Relaxed structures: Fm-3m LiF(100) on Immm RbO(011)

7 cells of LiF(100) on 3 of RbO(011), with [001] along [100]; the film is strained by +4.4% and −0.5% in the plane and −0.9% along its normal. The learned potential PET-MAD placed the film on the substrate, for up to three pairs of terminations. DFT then relaxed up to 6 Å on each side of the interface, with the rest of the substrate held and the rest of the film rigid, and the same atoms of each slab alone.

The interface (63 F, 63 Li, 24 O and 24 Rb atoms), relaxed in r2SCAN+rVV10:
174
Lattice="4.14 0 0 -2.07 13.8101 0 0 0 48" pbc="T T F"
Rb -0.013 1.628 6.684
Rb 2.057 6.231 6.684
Rb -0.013 10.835 6.684
O -0.016 4.455 7.239
O 2.054 9.058 7.239
O -0.016 13.662 7.239
O 2.053 0.84 8.387
O -0.017 5.443 8.387
O 2.053 10.047 8.387
Rb 2.058 3.648 8.929
Rb -0.012 8.251 8.929
Rb 2.058 12.854 8.929
Rb 2.07 0.906 11.251
Rb 0 5.509 11.251
Rb 2.07 10.112 11.251
O 2.07 3.704 11.787
O 0 8.307 11.787
O 2.07 12.911 11.787
O 0 0.08 12.943
O 2.07 4.683 12.943
O 0 9.287 12.943
Rb 0 2.878 13.48
Rb 2.07 7.481 13.48
Rb 0 12.085 13.48
Rb 0 0.149 15.791
Rb 2.07 4.752 15.791
Rb 0 9.356 15.791
O 0 2.947 16.328
O 2.07 7.55 16.328
O 0 12.154 16.328
O 0 3.926 17.484
O 2.07 8.53 17.484
O 0 13.133 17.484
Rb 2.069 2.124 18.027
Rb 0.001 6.731 18.029
Rb 2.08 11.335 18.032
Rb 0.019 3.995 20.34
Rb 2.093 8.605 20.351
Rb 0.102 13.204 20.361
O 2.094 2.171 20.918
O 0.006 6.783 20.91
O 2.189 11.386 20.936
O 2.085 3.21 22.014
O 0.019 7.803 22.025
O 2.189 12.411 22.048
Rb 0.023 1.41 22.587
Rb 2.085 5.996 22.568
Rb 0.114 10.603 22.593
F 0.987 0.335 25.461
Li 1.038 2.32 25.548
F 3.079 2.272 25.492
Li 3.069 4.236 25.519
F 0.996 4.28 25.488
F 3.057 6.224 25.473
Li -1.059 8.202 25.479
F 1.001 8.213 25.507
F -1.077 10.18 25.456
F 0.972 12.139 25.492
Li -1.123 12.17 25.458
Li 3.036 0.291 25.564
Li 0.952 6.253 25.582
Li 1.024 10.17 25.6
Li 0.986 0.311 27.462
F 3.059 0.312 27.48
F 1 2.29 27.479
Li 3.076 2.287 27.471
Li 0.995 4.264 27.471
F 3.065 4.26 27.474
F 0.989 6.235 27.489
Li 3.053 6.236 27.467
F -1.074 8.209 27.469
Li 0.997 8.207 27.473
Li -1.071 10.183 27.463
F 0.994 10.181 27.492
F -1.087 12.154 27.463
Li 0.98 12.152 27.465
F 0.991 0.315 29.443
Li 3.061 0.314 29.45
Li 0.996 2.288 29.449
F 3.065 2.288 29.445
F 0.994 4.261 29.446
Li 3.064 4.261 29.447
F 3.062 6.234 29.445
Li -1.076 8.209 29.444
F 0.994 8.207 29.448
F -1.077 10.181 29.444
Li -1.081 12.153 29.442
F 0.99 12.153 29.445
Li 0.991 6.235 29.453
Li 0.994 10.181 29.453
Li 0.993 0.316 31.415
F 3.063 0.316 31.415
F 0.993 2.289 31.415
Li 3.063 2.289 31.415
Li 0.993 4.261 31.415
F 3.063 4.261 31.415
F 0.993 6.234 31.415
Li 3.063 6.234 31.415
F -1.077 8.207 31.415
Li 0.993 8.207 31.415
Li -1.077 10.18 31.415
F 0.993 10.18 31.415
F -1.077 12.153 31.415
Li 0.993 12.153 31.415
F 0.993 0.316 33.38
Li 3.063 0.316 33.38
Li 0.993 2.289 33.38
F 3.063 2.289 33.38
F 0.993 4.261 33.38
Li 3.063 4.261 33.38
Li 0.993 6.234 33.38
F 3.063 6.234 33.38
Li -1.077 8.207 33.38
F 0.993 8.207 33.38
F -1.077 10.18 33.38
Li 0.993 10.18 33.38
Li -1.077 12.153 33.38
F 0.993 12.153 33.38
Li 0.993 0.316 35.345
F 3.063 0.316 35.345
F 0.993 2.289 35.345
Li 3.063 2.289 35.345
Li 0.993 4.261 35.345
F 3.063 4.261 35.345
F 0.993 6.234 35.345
Li 3.063 6.234 35.345
F -1.077 8.207 35.345
Li 0.993 8.207 35.345
Li -1.077 10.18 35.345
F 0.993 10.18 35.345
F -1.077 12.153 35.345
Li 0.993 12.153 35.345
F 0.993 0.316 37.309
Li 3.063 0.316 37.309
Li 0.993 2.289 37.309
F 3.063 2.289 37.309
F 0.993 4.261 37.309
Li 3.063 4.261 37.309
Li 0.993 6.234 37.309
F 3.063 6.234 37.309
Li -1.077 8.207 37.309
F 0.993 8.207 37.309
F -1.077 10.18 37.309
Li 0.993 10.18 37.309
Li -1.077 12.153 37.309
F 0.993 12.153 37.309
Li 1.006 0.321 39.287
F 3.061 0.315 39.277
F 0.991 2.288 39.277
Li 3.076 2.293 39.287
Li 1.006 4.266 39.287
F 3.061 4.261 39.277
F 0.991 6.234 39.277
Li 3.076 6.239 39.287
F -1.079 8.207 39.277
Li 1.006 8.212 39.287
Li -1.064 10.185 39.287
F 0.991 10.18 39.277
F -1.079 12.152 39.277
Li 1.006 12.158 39.287
Li 3.066 0.315 41.206
Li 0.996 2.288 41.206
Li 3.066 4.261 41.206
Li 0.996 6.234 41.206
Li -1.074 8.207 41.206
Li 0.996 10.18 41.206
Li -1.074 12.153 41.206
F 0.995 0.316 41.286
F 3.065 2.289 41.286
F 0.995 4.261 41.286
F 3.065 6.234 41.286
F 0.995 8.207 41.286
F -1.075 10.18 41.286
F 0.995 12.153 41.286

The strained slab of Fm-3m LiF(100) alone (63 F and 63 Li atoms), relaxed in r2SCAN+rVV10:
126
Lattice="4.14 0 0 -2.07 13.8101 0 0 0 30.24" pbc="T T F"
F 0.996 0.316 7.229
F 3.066 2.29 7.229
F 0.996 4.262 7.229
F 3.067 6.235 7.229
F 0.997 8.208 7.229
F -1.074 10.181 7.23
F 0.996 12.152 7.229
Li 3.07 0.318 7.288
Li 0.999 2.291 7.289
Li 3.069 4.263 7.289
Li 0.999 6.234 7.288
Li -1.071 8.209 7.288
Li 1 10.182 7.288
Li -1.068 12.154 7.288
Li 0.996 0.317 9.21
F 3.066 0.317 9.222
F 0.996 2.289 9.222
Li 3.066 2.29 9.209
Li 0.996 4.263 9.21
F 3.066 4.263 9.223
F 0.996 6.235 9.223
Li 3.066 6.236 9.21
F -1.074 8.208 9.223
Li 0.996 8.209 9.21
Li -1.073 10.181 9.21
F 0.996 10.181 9.223
F -1.074 12.154 9.223
Li 0.998 12.154 9.21
F 0.995 0.317 11.188
Li 3.065 0.316 11.189
Li 0.995 2.29 11.19
F 3.065 2.29 11.188
F 0.995 4.263 11.188
Li 3.065 4.264 11.189
Li 0.995 6.236 11.19
F 3.065 6.236 11.188
Li -1.075 8.209 11.188
F 0.995 8.208 11.187
F -1.075 10.181 11.187
Li 0.995 10.182 11.189
Li -1.074 12.155 11.19
F 0.995 12.155 11.188
Li 0.994 0.318 13.157
F 3.064 0.318 13.157
F 0.995 2.291 13.157
Li 3.064 2.291 13.157
Li 0.994 4.263 13.157
F 3.064 4.263 13.157
F 0.994 6.236 13.157
Li 3.064 6.236 13.157
F -1.076 8.209 13.157
Li 0.994 8.209 13.157
Li -1.076 10.182 13.157
F 0.994 10.182 13.157
F -1.076 12.155 13.157
Li 0.994 12.155 13.157
F 0.994 0.318 15.122
Li 3.064 0.318 15.122
Li 0.995 2.291 15.122
F 3.064 2.291 15.122
F 0.994 4.263 15.122
Li 3.064 4.263 15.122
Li 0.994 6.236 15.122
F 3.064 6.236 15.122
Li -1.076 8.209 15.122
F 0.994 8.209 15.122
F -1.076 10.182 15.122
Li 0.994 10.182 15.122
Li -1.076 12.155 15.122
F 0.994 12.155 15.122
Li 0.994 0.318 17.086
F 3.064 0.318 17.086
F 0.995 2.291 17.086
Li 3.064 2.291 17.086
Li 0.994 4.263 17.086
F 3.064 4.263 17.086
F 0.994 6.236 17.086
Li 3.064 6.236 17.086
F -1.076 8.209 17.086
Li 0.994 8.209 17.086
Li -1.076 10.182 17.086
F 0.994 10.182 17.086
F -1.076 12.155 17.086
Li 0.994 12.155 17.086
F 0.994 0.318 19.051
Li 3.064 0.318 19.051
Li 0.995 2.291 19.051
F 3.064 2.291 19.051
F 0.994 4.263 19.051
Li 3.064 4.263 19.051
Li 0.994 6.236 19.051
F 3.064 6.236 19.051
Li -1.076 8.209 19.051
F 0.994 8.209 19.051
F -1.076 10.182 19.051
Li 0.994 10.182 19.051
Li -1.076 12.155 19.051
F 0.994 12.155 19.051
Li 1.007 0.323 21.029
F 3.062 0.317 21.018
F 0.992 2.29 21.018
Li 3.077 2.295 21.029
Li 1.007 4.268 21.029
F 3.062 4.263 21.018
F 0.992 6.236 21.018
Li 3.077 6.241 21.029
F -1.078 8.209 21.018
Li 1.007 8.214 21.029
Li -1.063 10.187 21.029
F 0.992 10.182 21.018
F -1.078 12.154 21.018
Li 1.007 12.16 21.029
Li 3.068 0.317 22.948
Li 0.998 2.29 22.948
Li 3.068 4.263 22.948
Li 0.998 6.236 22.948
Li -1.072 8.209 22.948
Li 0.998 10.182 22.948
Li -1.072 12.155 22.948
F 0.996 0.318 23.028
F 3.066 2.291 23.028
F 0.996 4.263 23.028
F 3.066 6.236 23.028
F 0.996 8.209 23.028
F -1.074 10.182 23.028
F 0.996 12.155 23.028
